Relaxed surfaces of SeIrP (P213)

Miller indices refer to the conventional cell with roughly a = 5.8 Å. A slab's termination, or an adsorbate's site, needn't be the most stable one. Unless it was free, the lattice is the bulk crystal's, which may come from another functional.

A (100) slab (8 Ir, 8 P and 8 Se atoms), relaxed in r2SCAN+rVV10:
24
Lattice="5.814 0 0 0 5.814 0 0 0 24.3817" pbc="T T F"
Se 2.263 2.221 7.106
P 0.754 5.06 7.253
Ir 5.799 3.044 7.91
Ir 2.805 5.765 8.004
Se 5.163 0.685 8.418
P 3.585 3.578 8.485
P 2.248 0.68 10.062
Se 0.673 3.574 10.084
Ir 2.995 2.82 10.655
Ir 0.083 0.085 10.806
P 5.141 2.231 11.415
Se 3.583 5.142 11.402
Se 2.231 2.235 12.98
P 0.673 5.138 12.967
Ir 5.731 2.992 13.575
Ir 2.82 5.727 13.727
Se 5.141 0.667 14.298
P 3.566 3.587 14.32
P 2.229 0.671 15.896
Se 0.651 3.592 15.964
Ir 3.009 2.858 16.378
Ir 0.015 0.137 16.472
P 5.06 2.153 17.129
Se 3.551 5.128 17.276

A (211) slab (20 Ir, 20 P and 20 Se atoms), relaxed in r2SCAN+rVV10 with the first 18 atoms held:
60
Lattice="8.2223 0 0 0 10.0702 0 0 0 25.9895" pbc="T T F"
Se 1.108 5.422 11.135
P 3.165 8.006 11.229
Ir 3.997 3.31 11.709
Ir 0 3.31 11.907
Se 5.059 8.779 12.322
P 7.113 1.292 12.415
Ir 6.281 6.667 12.896
P 0 8.006 12.868
Se 2.056 0.517 12.962
P 2.056 2.837 12.962
Ir 2.056 6.854 12.962
Se 4.111 5.422 13.054
Se 5.219 2.065 13.509
P 7.276 4.649 13.602
Ir 8.108 10.023 14.082
Ir 4.111 10.023 14.281
Se 0.948 5.422 14.696
P 3.002 8.006 14.789
Ir 8.178 10.026 7.376
Se 4.441 5.016 7.5
P 7.146 8.091 7.719
Se 2.053 7.26 8.087
Se 4.113 2.07 8.239
P 0.013 4.62 8.228
Ir 6.288 3.333 8.266
P 1.944 9.579 8.265
Ir 2.197 3.637 8.364
Se 5.161 8.775 8.655
P 7.262 1.326 8.889
Ir 8.097 6.653 9.301
Ir 4.051 6.657 9.53
Se 0.99 2.101 9.93
P 3.032 4.693 10.13
P 4.128 1.28 10.435
P 6.134 6.22 10.534
Ir 2.177 10.032 10.531
Ir 6.174 0.136 10.591
Se 6.163 3.888 10.587
Se 0.005 8.78 10.696
Ir 2.171 3.31 15.29
P 4.103 4.669 15.279
Se 6.172 7.233 15.305
P 6.149 9.544 15.323
Se 8.196 2.072 15.382
Ir 6.134 3.52 15.355
Se 1.106 8.795 15.863
P 3.224 1.326 15.961
Ir 3.983 6.685 16.471
Ir 0.05 6.695 16.658
P 7.066 4.722 17.143
Se 5.047 2.083 17.223
Ir 2.041 0.165 17.496
P 8.186 1.18 17.513
P 2.068 6.179 17.634
Ir 6.246 9.913 17.555
Se 2.047 3.823 17.797
Se 4.018 8.853 17.955
P 7.123 7.903 18.289
Se 5.464 5.945 18.393
Ir 8.096 3.24 18.478

A (201) slab (16 Ir, 16 P and 16 Se atoms), relaxed in r2SCAN+rVV10:
48
Lattice="5.814 0 0 0 13.0006 0 0 0 24.2251" pbc="T T F"
P 3.096 1.663 7.236
P 2.134 11.206 7.426
Ir 2.906 3.761 7.804
Se 3.564 9.434 7.777
Se 2.232 6.182 7.851
Ir 0.06 10.385 7.874
Se 5.293 4.193 8.248
Se 0.643 0.929 8.427
Ir 3.004 12.954 8.731
Ir 5.768 6.602 8.935
P 5.173 12.092 9.18
P 0.698 8.761 9.349
P 3.564 6.783 9.709
P 2.293 3.497 9.905
Ir 0.137 2.633 10.23
Ir 2.84 8.981 10.226
Se 3.631 1.675 10.461
Se 2.281 11.396 10.593
Se 5.149 9.403 11.091
Se 0.671 6.101 11.153
Ir 2.999 5.159 11.351
Ir 5.773 11.814 11.433
P 5.156 4.282 11.728
P 0.706 1.008 11.833
P 3.613 11.993 12.392
P 2.249 8.719 12.498
Ir 2.866 1.187 12.792
Ir 0.092 7.842 12.874
Se 2.242 3.598 13.134
Se 3.578 6.9 13.072
Se 5.188 1.604 13.632
Se 0.724 11.325 13.764
Ir 5.747 4.019 13.999
Ir 3.045 10.368 13.995
P 5.2 9.503 14.32
P 0.657 6.217 14.517
P 3.605 4.24 14.876
P 2.266 0.908 15.045
Ir 2.861 6.399 15.29
Ir 0.097 0.046 15.494
Se 3.55 12.072 15.799
Se 2.386 8.807 15.977
Ir 2.967 2.615 16.351
Se 0.657 3.567 16.448
Se 5.139 6.818 16.374
Ir 5.813 9.24 16.421
P 5.041 1.794 16.799
P 0.189 11.338 16.989

A (110) slab (12 Ir, 12 P and 12 Se atoms), relaxed in r2SCAN+rVV10:
36
Lattice="5.814 0 0 0 8.2223 0 0 0 26.8131" pbc="T T F"
Se 0.483 6.202 7.076
Se 3.453 3.207 7.984
Ir 5.7 0.005 8.498
Ir 5.754 4.05 8.51
P 2.007 4.997 8.465
P 3.598 0.023 9.16
P 0.527 2.005 9.376
Ir 2.739 1.918 10.243
Ir 2.96 6.194 10.205
P 5.088 5.185 10.338
Se 0.665 7.098 10.405
Se 5.064 2.048 11.303
Se 2.191 4.102 11.417
P 2.199 0.951 12.337
Ir 5.684 4.225 12.383
Se 3.553 7.281 12.374
Ir 0.046 8.22 12.528
P 3.535 4.117 13.31
P 0.628 6.161 13.503
Ir 2.953 2.058 14.285
Se 0.646 2.997 14.439
Ir 2.777 6.053 14.43
P 5.106 1.104 14.476
Se 5.098 6.176 15.396
Se 2.157 0.008 15.51
Se 3.572 3.18 16.409
P 2.181 5.093 16.475
Ir 5.646 0.137 16.57
Ir 0.053 4.084 16.608
P 3.434 0.051 17.437
P 0.691 2.033 17.653
Ir 2.793 2.051 18.315
P 4.914 5.281 18.348
Ir 2.847 6.228 18.303
Se 0.546 7.071 18.829
Se 3.39 4.076 19.737

A (302) slab (28 Ir, 28 P and 28 Se atoms), relaxed in r2SCAN+rVV10:
84
Lattice="5.814 0 0 0 20.9628 0 0 0 25.9788" pbc="T T F"
P 2.056 18.52 7.314
Se 0.594 11.468 7.396
Se 3.489 16.707 7.36
P 3.024 1.066 7.537
Ir 5.796 17.64 7.637
Ir 2.865 3.084 8.354
Ir 5.765 13.717 8.392
Se 0.585 0.189 8.607
Se 2.172 5.473 8.725
Ir 2.943 20.129 8.779
Se 5.241 3.448 8.851
Se 3.549 8.738 8.942
P 0.61 15.829 8.86
P 2.097 10.57 9.018
P 3.669 13.851 9.065
P 5.121 19.218 9.103
Ir 0.03 9.663 9.239
Ir 2.804 15.919 9.738
Ir 5.725 5.747 9.869
P 2.249 2.553 10.407
Se 2.231 18.321 10.402
P 0.64 7.848 10.528
Ir 3.03 12.076 10.497
Se 0.729 13.001 10.502
Ir 0.098 1.65 10.614
P 3.524 5.842 10.641
Se 3.59 0.67 10.704
Se 5.12 16.29 10.724
P 5.154 11.118 10.827
Ir 5.729 18.659 11.308
Ir 2.796 7.967 11.417
Se 0.631 4.967 11.994
P 2.25 15.417 11.98
P 0.675 20.79 11.976
Ir 2.957 4.011 12.06
Se 2.253 10.296 12.135
P 3.578 18.734 12.242
P 5.123 3.088 12.338
Se 5.111 8.249 12.351
Se 3.603 13.574 12.413
Ir 0.097 14.53 12.351
Ir 5.739 10.59 13.024
Ir 2.832 20.855 12.954
Se 2.204 2.233 13.628
P 2.216 7.394 13.641
Ir 3.004 16.914 13.628
Se 0.696 17.871 13.566
P 0.671 12.71 13.737
Se 5.16 0.186 13.844
Ir 0.05 6.471 13.919
Se 3.538 5.514 13.985
P 3.582 10.654 14.002
P 5.157 16.027 13.999
Ir 5.703 2.515 14.561
Ir 2.822 12.785 14.671
P 2.247 20.326 15.152
P 0.617 4.639 15.337
Se 0.683 9.811 15.275
Se 2.213 15.154 15.255
Ir 3.005 8.832 15.365
P 3.547 2.633 15.451
Se 3.636 18.443 15.477
Ir 0.123 19.369 15.481
P 5.156 7.929 15.571
Se 5.138 13.123 15.576
Ir 2.818 4.734 16.109
Ir 5.711 15.525 16.241
Ir 2.937 0.818 16.74
P 2.214 12.226 16.875
P 0.762 17.593 16.914
Se 0.642 1.744 17.037
P 5.004 20.874 16.96
Se 2.333 7.033 17.127
P 3.517 15.615 17.119
Ir 0.036 11.315 17.2
Se 5.079 5.008 17.254
Se 3.492 10.293 17.372
Ir 5.772 7.397 17.625
Ir 2.858 17.727 17.587
Ir 2.889 13.804 18.341
P 0.117 9.415 18.442
Se 0.582 14.738 18.619
Se 3.501 19.977 18.583
P 4.963 12.924 18.665

A (221) slab (24 Ir, 24 P and 24 Se atoms), relaxed in r2SCAN+rVV10 with the first 28 atoms held:
72
Lattice="8.2223 0 0 4.1112 12.3335 0 0 0 27.0676" pbc="T T F"
Ir 6.281 6.09 11.308
Ir 10.278 6.281 11.254
Se 0.948 0.632 11.558
P 6.167 9.854 11.635
P 3.002 8.277 12.081
Se 4.111 5.166 12.156
Ir 3.997 2.664 12.277
P 4.111 0.315 12.45
Ir 8.222 2.779 12.439
Se 9.33 9.539 12.527
P 7.276 4.851 13.05
Se 6.167 7.96 12.974
Ir 6.281 11.572 13.246
Ir 10.278 11.763 13.192
Se 9.17 6.114 13.496
P 2.056 3.002 13.573
P 7.113 1.425 14.019
Se 4.111 10.647 14.094
Ir 3.997 8.146 14.215
P 4.111 5.797 14.388
Ir 8.222 8.26 14.377
Se 5.219 2.688 14.465
Se 2.056 1.108 14.912
P 7.276 10.332 14.988
Ir 6.167 4.911 15.13
Ir 2.17 4.72 15.184
Se 9.17 11.595 15.434
P 10.278 8.483 15.511
Se 1.998 5.057 7.509
Se 4.315 1.582 7.829
Ir 8.201 3.863 8.607
P 8.206 1.607 8.706
Ir 4.122 3.981 8.68
Se 5.933 10.598 8.813
Se 10.319 10.114 8.915
P 3.272 5.982 9.305
Ir 2.128 0.859 9.41
Se 5.018 7.504 9.406
Ir 6.298 0.487 9.481
P 6.191 4.259 9.65
P 3.003 2.778 10.207
Se 8.233 12.023 10.286
Ir 8.057 9.572 10.393
Ir 4.161 9.625 10.509
P 8.206 7.281 10.595
Se 9.328 4.07 10.664
Se 6.165 2.412 11.03
P 11.433 11.641 11.13
P 7.175 6.883 15.943
Se 8.217 3.771 15.964
Ir 8.058 1.298 16.194
P 4.112 11.284 16.328
Ir 4.123 1.403 16.371
Se 5.251 8.147 16.377
P 3.069 3.413 16.917
Se 10.314 6.636 16.874
Ir 10.46 10.127 17.054
Ir 6.132 10.368 17.054
Se 4.964 4.734 17.248
P 6.162 1.78 17.544
P 2.84 0.03 17.762
Ir 8.111 6.73 17.971
P 8.255 4.431 18.14
Se 8.287 9.276 18.148
Ir 4.182 6.814 18.249
P 3.921 9.176 18.355
Se 1.068 1.266 18.484
Ir 1.99 3.574 18.867
Ir 6.231 3.671 18.892
P 6.257 6.173 19.165
P 3.049 5.421 19.777
Se 4.161 3.448 20.274

A (301) slab (24 Ir, 24 P and 24 Se atoms), relaxed in r2SCAN+rVV10 with the first 30 atoms held:
72
Lattice="5.814 0 0 0 18.3856 0 0 0 25.8475" pbc="T T F"
Ir 2.988 6.384 10.808
P 3.576 13.293 10.837
Ir 2.826 15.525 10.961
Se 2.237 17.962 10.981
P 5.145 5.589 11.333
P 2.238 10.039 11.406
Ir 5.733 0.102 11.778
Se 5.144 16.052 11.758
P 0.669 2.335 11.902
Ir 0.081 9.244 11.932
Se 3.577 8.345 12.253
Se 0.67 12.799 12.325
Ir 2.988 11.899 12.646
P 3.576 0.423 12.676
Ir 2.826 2.655 12.8
Se 2.237 5.092 12.82
P 5.145 11.104 13.172
P 2.238 15.555 13.245
Se 5.144 3.182 13.597
Ir 5.733 5.618 13.617
P 0.669 7.85 13.741
Ir 0.081 14.76 13.77
Se 3.577 13.861 14.092
Se 0.67 18.314 14.163
P 3.576 5.939 14.514
Ir 2.988 17.415 14.485
Ir 2.826 8.171 14.638
Se 2.237 10.607 14.659
P 5.145 16.62 15.01
P 2.238 2.685 15.083
P 3.074 2.358 7.224
Se 2.238 6.933 7.198
Ir 2.885 4.507 7.493
Se 5.273 4.946 7.868
P 2.102 17.34 7.945
Ir 5.765 7.421 8.269
P 0.752 9.546 8.281
Se 0.605 1.801 8.516
Se 3.551 15.623 8.471
Ir 0.031 16.582 8.452
Ir 2.968 0.875 8.934
P 3.564 7.758 8.968
Se 2.247 12.426 9.078
Ir 2.792 9.996 9.228
P 5.146 0.086 9.497
P 2.266 4.536 9.62
Se 5.161 10.577 9.852
Ir 0.111 3.724 10.07
Ir 5.78 13.003 10.053
P 0.691 15.178 10.124
Se 3.604 2.818 10.425
Se 0.663 7.275 10.493
Se 5.149 8.717 15.416
Ir 5.736 11.155 15.458
Ir 0.057 1.874 15.628
P 0.642 13.401 15.627
Se 3.481 0.958 16.044
Se 0.644 5.432 16.102
Ir 3.008 4.602 16.238
P 3.592 11.493 16.295
Ir 2.838 13.683 16.364
Se 2.35 16.162 16.681
P 5.042 3.728 16.783
P 2.22 8.21 16.91
Ir 5.801 16.639 17.117
P 0.148 0.41 17.336
Ir 0.012 7.544 17.337
Se 5.097 14.247 17.388
Se 3.562 6.498 17.827
Se 0.636 11.077 17.924
Ir 2.935 10.107 17.97
P 5.015 9.327 18.514

A (311) slab (24 Ir, 24 P and 24 Se atoms), relaxed in r2SCAN+rVV10 with the first 27 atoms held:
72
Lattice="8.2223 0 0 4.1112 13.6351 0 0 0 24.4334" pbc="T T F"
P 2.056 1.761 10.261
Se 5.219 0.906 10.666
Se 5.059 7.723 10.666
Se 4.111 4.29 10.802
Ir 6.281 5.543 10.863
Ir 3.997 12.361 10.863
Ir 2.056 5.716 10.961
P 8.222 6.867 11.068
Ir 8.222 12.327 11.058
P 7.276 3.433 11.207
P 7.113 10.251 11.207
Se 10.278 9.393 11.611
P 10.278 11.677 12.014
Se 9.17 4.005 12.419
Se 5.219 10.822 12.419
Se 8.222 0.572 12.555
Ir 2.17 1.825 12.616
Ir 8.108 8.642 12.616
Ir 6.167 1.997 12.714
P 4.111 3.148 12.821
Ir 4.111 8.608 12.811
P 3.002 6.532 12.96
P 7.276 13.35 12.96
Se 6.167 5.674 13.364
P 6.167 7.959 13.767
Se 5.059 0.286 14.172
Se 9.33 7.103 14.172
Se 5.841 8.007 6.949
Se 8.488 1.139 6.974
Se 4.101 11.708 7.257
Ir 7.688 6.371 7.541
Ir 6.293 13.019 7.526
Ir 10.422 13.261 7.622
P 4.113 0.626 7.688
P 3.112 4.197 7.689
Ir 4.219 6.193 7.7
P 7.207 10.981 7.723
Se 6.168 3.194 7.96
P 6.077 5.39 8.636
Se 9.272 4.672 8.715
Se 9.23 11.43 8.829
Ir 3.984 2.451 9.072
Se 8.275 8.07 9.065
Ir 10.467 9.223 9.18
Ir 6.246 9.444 9.191
Ir 8.162 2.391 9.286
P 4.16 10.557 9.266
P 7.149 0.358 9.545
P 3.182 7.139 9.468
Se 6.16 13.126 9.876
Se 8.191 10.454 14.345
Ir 3.991 4.93 14.366
Ir 10.366 11.715 14.386
Ir 8.232 4.907 14.621
Ir 6.208 11.935 14.553
P 4.094 13.015 14.585
P 7.069 2.824 14.747
P 3.246 9.652 14.723
Se 2.05 2.001 15.149
P 2.077 4.269 15.464
Ir 8.053 1.157 15.976
Se 5.267 3.535 16.044
Ir 6.312 7.901 16.018
Ir 10.308 8.177 15.983
Ir 4.195 1.22 16.14
Se 5.04 10.19 16.101
Se 4.062 6.755 16.262
P 8.26 9.151 16.294
P 7.257 5.939 16.406
P 7.342 12.824 16.476
Se 9.718 11.892 16.824
P 6.168 0.558 17.117

A (111) slab (32 Ir, 32 P and 32 Se atoms), relaxed in r2SCAN+rVV10 with the first 34 atoms held:
96
Lattice="8.2223 0 0 0 14.2414 0 0 0 27.747" pbc="T T F"
Ir 4.226 0.066 11.761
Ir 2.056 3.428 11.761
Ir 6.052 3.626 11.761
Ir 0.115 7.187 11.761
Ir 6.167 10.549 11.761
Ir 1.941 10.747 11.761
Ir 0 0 11.948
Ir 4.111 7.121 11.948
Se 0 4.747 12.325
Se 4.111 11.868 12.325
P 6.167 0.094 13.1
P 1.109 1.733 13.1
P 5.057 5.293 13.1
P 2.056 7.215 13.1
P 5.22 8.854 13.1
P 0.946 12.414 13.1
Se 3.004 0.639 13.873
Se 6.167 2.281 13.873
Se 3.163 4.2 13.873
Se 7.115 7.76 13.873
Se 2.056 9.402 13.873
Se 7.274 11.321 13.873
P 0 4.747 14.645
P 4.111 11.868 14.645
Ir 0.115 2.44 15.118
Ir 6.167 5.802 15.118
Ir 1.941 6 15.118
Ir 4.226 9.56 15.118
Ir 2.056 12.922 15.118
Ir 6.052 13.121 15.118
Ir 4.111 2.374 15.305
Ir 0 9.494 15.305
Se 0 0 15.682
Se 4.111 7.121 15.682
Se 6.14 10.903 7.208
Se 2.314 10.509 7.263
Se 3.863 14.068 7.253
P 4.121 7.268 8.035
P 0.017 14.132 8.027
Ir 6.073 0.856 8.491
Ir 1.923 1.217 8.486
Ir 2.063 8.206 8.51
Ir 5.961 8.587 8.512
Ir 0.223 11.845 8.488
Ir 4.312 5.007 8.553
Ir 4.118 11.86 8.622
Ir 0.007 4.739 8.728
Se 4.126 2.471 8.888
Se 8.214 9.444 9.017
P 0.959 2.916 9.711
P 6.201 4.853 9.723
P 1.121 6.469 9.722
P 2.106 11.997 9.748
P 4.987 10.113 9.786
P 5.21 13.506 9.78
Se 7.251 1.812 10.462
Se 3.004 5.382 10.523
Se 6.181 7.065 10.485
Se 3.121 8.935 10.534
Se 7.156 12.467 10.496
Se 2.064 14.189 10.519
P 4.112 2.389 11.247
P 0.001 9.481 11.306
P 0.931 7.668 16.445
P 6.179 9.591 16.442
P 1.109 11.228 16.448
P 5.056 0.541 16.467
P 2.05 2.41 16.479
P 5.222 4.099 16.471
Se 7.104 2.998 17.213
Se 2.109 4.636 17.176
Se 2.978 10.111 17.213
Se 6.16 11.77 17.184
Se 3.138 13.735 17.199
Se 7.274 6.607 17.265
P 8.151 0.008 18.049
P 4.225 7.165 18.013
Ir 2.099 8.089 18.354
Ir 6.111 8.542 18.441
Ir 6.088 1.028 18.507
Ir 1.84 1.269 18.485
Ir 4.268 4.804 18.499
Ir 0.118 11.905 18.466
Ir 0.083 4.746 18.61
Ir 4.05 11.852 18.621
Se 0.115 9.391 19.184
Se 3.983 2.407 19.255
P 1.89 6.057 19.333
P 2.05 12.314 19.518
P 6.257 4.617 19.673
P 5.284 13.48 19.692
P 0.849 2.921 19.829
P 5.191 10.164 19.811
Se 6.864 2.37 20.489
Se 6.861 11.963 20.494
Se 2.059 14.145 20.715

A (111) slab (32 Ir, 32 P and 32 Se atoms), relaxed in r2SCAN+rVV10 with the first 34 atoms held:
96
Lattice="8.2223 0 0 0 14.2414 0 0 0 27.747" pbc="T T F"
Ir 4.226 0.066 11.761
Ir 2.056 3.428 11.761
Ir 6.052 3.626 11.761
Ir 0.115 7.187 11.761
Ir 6.167 10.549 11.761
Ir 1.941 10.747 11.761
Ir 0 0 11.948
Ir 4.111 7.121 11.948
Se 0 4.747 12.325
Se 4.111 11.868 12.325
P 6.167 0.094 13.1
P 1.109 1.733 13.1
P 5.057 5.293 13.1
P 2.056 7.215 13.1
P 5.22 8.854 13.1
P 0.946 12.414 13.1
Se 3.004 0.639 13.873
Se 6.167 2.281 13.873
Se 3.163 4.2 13.873
Se 7.115 7.76 13.873
Se 2.056 9.402 13.873
Se 7.274 11.321 13.873
P 0 4.747 14.645
P 4.111 11.868 14.645
Ir 0.115 2.44 15.118
Ir 6.167 5.802 15.118
Ir 1.941 6 15.118
Ir 4.226 9.56 15.118
Ir 2.056 12.922 15.118
Ir 6.052 13.121 15.118
Ir 4.111 2.374 15.305
Ir 0 9.494 15.305
Se 0 0 15.682
Se 4.111 7.121 15.682
Se 6.135 10.905 7.209
Se 2.312 10.511 7.265
Se 3.86 14.071 7.258
P 4.116 7.267 8.028
P 0.011 14.13 8.035
Ir 6.07 0.855 8.493
Ir 1.923 1.217 8.485
Ir 2.057 8.2 8.508
Ir 5.96 8.586 8.514
Ir 0.22 11.845 8.489
Ir 4.318 5.013 8.551
Ir 4.119 11.857 8.624
Ir 0.004 4.743 8.733
Se 4.125 2.473 8.886
Se 8.212 9.442 9.017
P 0.955 2.915 9.714
P 6.201 4.853 9.732
P 1.115 6.473 9.723
P 2.105 11.995 9.747
P 4.988 10.111 9.788
P 5.209 13.502 9.782
Se 7.248 1.812 10.463
Se 3.006 5.383 10.52
Se 6.18 7.066 10.485
Se 3.12 8.935 10.533
Se 7.155 12.465 10.498
Se 2.063 14.187 10.52
P 4.112 2.39 11.247
P 0.002 9.482 11.305
P 5.24 4.088 16.446
P 0.925 7.66 16.438
P 6.174 9.596 16.44
P 5.062 0.548 16.464
P 2.05 2.475 16.481
P 1.117 11.222 16.451
Se 7.118 2.991 17.21
Se 2.131 4.666 17.228
Se 7.246 6.607 17.246
Se 2.989 10.107 17.229
Se 6.16 11.775 17.184
Se 3.139 13.75 17.195
P 8.166 0.008 18.04
P 4.195 7.121 18.025
Ir 4.394 4.739 18.439
Ir 2.026 8.072 18.391
Ir 6.079 8.538 18.434
Ir 6.108 1.022 18.5
Ir 1.858 1.284 18.488
Ir 0.121 11.914 18.461
Ir 4.054 11.869 18.616
Ir 0.082 4.833 18.661
Se 4.032 2.405 19.224
Se 0.059 9.436 19.19
P 2.051 12.327 19.51
P 1.306 6.419 19.629
P 0.785 2.914 19.731
P 5.289 13.488 19.706
P 6.241 4.699 19.826
P 5.175 10.172 19.807
Se 6.919 2.338 20.494
Se 6.856 11.958 20.493
Se 2.04 14.152 20.716

A (311) slab (24 Ir, 24 P and 24 Se atoms), relaxed in r2SCAN+rVV10 with the first 32 atoms held:
72
Lattice="8.2223 0 0 4.1112 13.6351 0 0 0 24.8988" pbc="T T F"
Se 5.219 0.906 10.53
Se 5.059 7.723 10.53
Se 4.111 4.29 10.666
Ir 6.281 5.543 10.727
Ir 3.997 12.361 10.727
Ir 2.056 5.716 10.824
P 8.222 6.867 10.932
Ir 8.222 12.327 10.922
P 7.276 3.433 11.071
P 7.113 10.251 11.071
Se 10.278 9.393 11.474
P 10.278 11.677 11.878
Se 9.17 4.005 12.283
Se 5.219 10.822 12.283
Se 8.222 0.572 12.419
Ir 2.17 1.825 12.48
Ir 8.108 8.642 12.48
Ir 6.167 1.997 12.577
P 4.111 3.148 12.685
Ir 4.111 8.608 12.675
P 3.002 6.532 12.824
P 7.276 13.35 12.824
Se 6.167 5.674 13.227
P 6.167 7.959 13.631
Se 5.059 0.286 14.036
Se 9.33 7.103 14.036
Ir 3.997 4.924 14.233
Se 8.222 10.488 14.172
Ir 10.392 11.741 14.233
Ir 6.167 11.914 14.33
Ir 8.222 4.889 14.428
P 4.111 13.065 14.438
Se 4.049 11.815 7.046
Ir 6.311 12.966 7.436
P 4.085 0.615 7.482
Ir 10.231 13.181 7.533
Ir 4.064 6.093 7.629
P 7.145 10.934 7.594
P 3.024 4.138 7.652
Se 6.176 3.189 7.859
P 6.06 5.509 8.404
Se 9.236 4.641 8.694
Se 9.173 11.401 8.741
Ir 3.958 2.452 8.938
Se 8.242 8.039 8.867
Ir 10.423 9.255 9.089
Ir 6.235 9.505 9.139
P 4.131 10.613 9.11
Ir 8.148 2.429 9.212
P 7.116 0.32 9.363
P 3.137 7.159 9.366
Se 6.146 13.148 9.756
P 2.016 1.803 10.095
P 7.081 2.788 14.643
P 3.201 9.622 14.587
Se 2.071 1.997 15.026
P 2.059 4.27 15.349
Ir 8.135 1.098 15.95
Se 5.225 3.421 15.896
Ir 6.291 8.046 15.914
Se 5.045 10.191 15.893
Ir 4.201 1.109 16.047
Ir 10.25 8.183 15.962
Se 4.125 6.775 16.127
P 8.243 9.321 16.142
P 7.603 6.225 16.166
P 7.081 12.796 16.261
Se 10.331 11.835 16.805
P 6.176 0.537 17.039
Ir 8.151 11.18 17.426
Se 9.2 6.495 17.658
Se 5.44 13.489 17.654

A (210) slab (16 Ir, 16 P and 16 Se atoms), relaxed in r2SCAN+rVV10:
48
Lattice="5.814 0 0 0 13.0006 0 0 0 26.5191" pbc="T T F"
Se 2.246 11.556 7.157
Ir 0 11.76 8.304
Se 3.563 1.724 8.889
P 3.582 11.439 8.995
P 5.046 8.168 9.103
Ir 3.037 9.199 9.398
Ir 0.047 2.408 9.612
Se 2.229 6.803 9.632
Se 0.667 9.93 9.648
P 0.687 0.251 9.801
P 2.109 3.314 9.777
Ir 5.782 6.689 10.711
Ir 2.819 12.908 10.65
P 3.58 6.207 11.443
Se 5.133 12.705 11.605
P 5.158 3.004 11.681
Se 3.574 9.506 11.657
Ir 3.015 3.942 11.838
Ir 0.074 10.367 12.066
Se 0.697 4.804 12.238
P 0.686 8.091 12.333
P 2.228 11.32 12.257
Se 2.25 1.618 12.406
Ir 2.833 7.672 13.175
Ir 5.74 1.429 13.344
Se 5.157 7.483 14.113
P 3.593 1.01 14.186
Se 3.604 4.297 14.281
P 5.135 10.781 14.262
Ir 2.981 11.734 14.453
Ir 0.108 5.159 14.681
P 2.251 6.097 14.838
Se 2.226 9.396 14.914
Se 0.667 12.595 14.862
P 0.673 2.894 15.076
Ir 2.875 2.412 15.808
Ir 5.726 9.193 15.869
P 5.016 5.787 16.742
P 3.594 8.849 16.718
Se 5.136 2.297 16.887
Ir 2.954 6.692 16.907
Se 3.574 12.171 16.871
Ir 0.13 12.902 17.121
P 2.139 0.932 17.416
P 0.675 10.662 17.524
Se 0.656 7.377 17.63
Ir 2.907 10.341 18.215
Se 5.153 10.545 19.362

A (301) slab (24 Ir, 24 P and 24 Se atoms), relaxed in r2SCAN+rVV10:
72
Lattice="5.814 0 0 0 18.3856 0 0 0 25.2785" pbc="T T F"
Se 0.926 5.127 7.225
P 2.06 17.305 7.32
P 0.681 9.375 7.716
Ir 5.689 7.304 7.892
Se 3.489 15.553 7.909
Ir 5.794 16.528 7.868
Se 0.627 1.747 7.976
Ir 2.883 0.717 8.468
P 3.617 7.789 8.482
Se 2.16 12.372 8.473
Ir 2.708 9.905 8.659
P 5.093 0.045 8.908
P 2.106 4.633 9.159
Se 5.104 10.558 9.265
Ir 0.101 3.691 9.545
Ir 5.723 12.975 9.466
P 0.637 15.157 9.544
Se 3.567 2.852 9.586
Se 0.684 7.265 10.071
P 3.511 13.252 10.21
Ir 2.998 6.399 10.298
Ir 2.78 15.489 10.377
Se 2.208 17.932 10.396
P 5.143 5.548 10.822
P 2.194 10.042 10.85
Ir 5.7 0.095 11.182
Se 5.091 16.039 11.195
P 0.632 2.321 11.283
Ir 0.047 9.26 11.407
Se 3.564 8.36 11.725
Se 0.61 12.802 11.755
P 3.545 0.433 12.056
Ir 2.935 11.894 12.063
Ir 2.793 2.678 12.159
Se 2.209 5.099 12.304
P 5.088 11.117 12.617
P 2.181 15.542 12.662
Se 5.116 3.174 12.975
Ir 5.701 5.595 13.119
P 0.637 7.841 13.223
Ir 0.028 14.765 13.216
Se 3.517 13.857 13.524
Se 0.657 18.3 13.554
Ir 2.954 17.4 13.872
P 3.539 5.953 13.995
Ir 2.793 8.178 14.096
Se 2.184 10.62 14.084
P 5.101 16.617 14.429
P 2.236 2.726 14.457
Se 5.115 8.727 14.882
Ir 5.687 11.17 14.901
Ir 0.091 1.874 14.981
P 0.604 13.408 15.069
Se 3.591 1.009 15.207
Ir 3.008 4.583 15.733
Se 0.66 5.422 15.693
P 3.544 11.502 15.735
Ir 2.816 13.685 15.812
Se 2.197 16.101 16.013
P 5.013 3.64 16.119
P 2.186 8.228 16.371
Ir 5.615 16.754 16.62
P 0.71 0.485 16.797
Ir 5.79 7.557 16.81
Se 5.067 14.287 16.805
Se 3.534 6.527 17.303
Ir 2.782 0.97 17.386
Ir 2.887 10.131 17.411
Se 0.582 11.106 17.37
P 3.588 17.284 17.562
P 4.967 9.354 17.959
Se 3.833 3.146 18.054
